Relaxed structures from a DFT study of a free-standing 1.23 nm thick (111) film of CoSi2 (Fm-3m); 12 atomic layers, both faces Si-terminated and cut 0.77 Å above the next Co layer, with 8.2 F atoms/nm² adsorbed in an ordered layer on the top face

They can include metastable forms, forms that only their symmetry keeps from distorting, and reference structures, such as a clean host or a free molecule. Many lattices were held, and may come from another functional.

A film (4 Co, 1 F and 8 Si atoms), relaxed in PBEsol:
13
Lattice="3.757 0 0 1.8785 3.2536 0 0 0 25.7" pbc="T T F"
Si 3.756 2.069 7.534
Co 1.877 0.985 8.198
Si 1.877 3.155 8.997
Si 1.877 0.984 10.483
Co 1.876 3.154 11.302
Si 3.755 2.071 12.064
Si 1.875 3.163 13.581
Co 3.753 2.084 14.395
Si 1.875 0.993 15.024
Si 3.751 1.843 16.733
Co 1.873 0.753 17.239
Si 1.873 2.915 18.055
F 1.872 2.948 19.667

A film (4 Co, 1 F and 8 Si atoms), relaxed in PBEsol:
13
Lattice="3.757 0 0 1.8785 3.2536 0 0 0 25.7" pbc="T T F"
Si 3.802 2.241 7.517
Co 1.923 1.156 8.182
Si 0.044 0.072 8.981
Si 1.924 1.161 10.467
Co 0.046 0.077 11.286
Si 3.802 2.247 12.049
Si 3.804 0.084 13.567
Co 3.802 2.253 14.377
Si 1.928 1.171 15.018
Si 3.92 2.334 16.712
Co 2.044 1.252 17.242
Si 0.169 0.17 18.032
F 0.143 0.158 19.644

A film (4 Co, 1 F and 8 Si atoms), relaxed in PBEsol:
13
Lattice="3.757 0 0 1.8785 3.2536 0 0 0 25.7" pbc="T T F"
Si 3.799 2.274 7.501
Co 1.921 1.19 8.166
Si 3.799 0.105 8.964
Si 1.921 1.19 10.45
Co 3.799 0.105 11.269
Si 3.799 2.274 12.032
Si 3.799 0.105 13.551
Co 3.799 2.274 14.359
Si 1.921 1.19 15.009
Si 3.799 2.274 16.694
Co 1.921 1.19 17.237
Si 3.799 0.105 18.02
F 3.799 0.105 19.633

A film (4 Co, 1 F and 8 Si atoms), relaxed in r2SCAN:
13
Lattice="3.757 0 0 1.8785 3.2536 0 0 0 25.7" pbc="T T F"
Si 3.799 2.274 7.507
Co 1.921 1.19 8.163
Si 3.799 0.105 8.967
Si 1.921 1.19 10.453
Co 3.799 0.105 11.27
Si 3.799 2.274 12.038
Si 3.799 0.105 13.552
Co 3.799 2.274 14.366
Si 1.921 1.19 15.012
Si 3.799 2.274 16.707
Co 1.921 1.19 17.239
Si 3.799 0.105 18.003
F 3.799 0.105 19.607
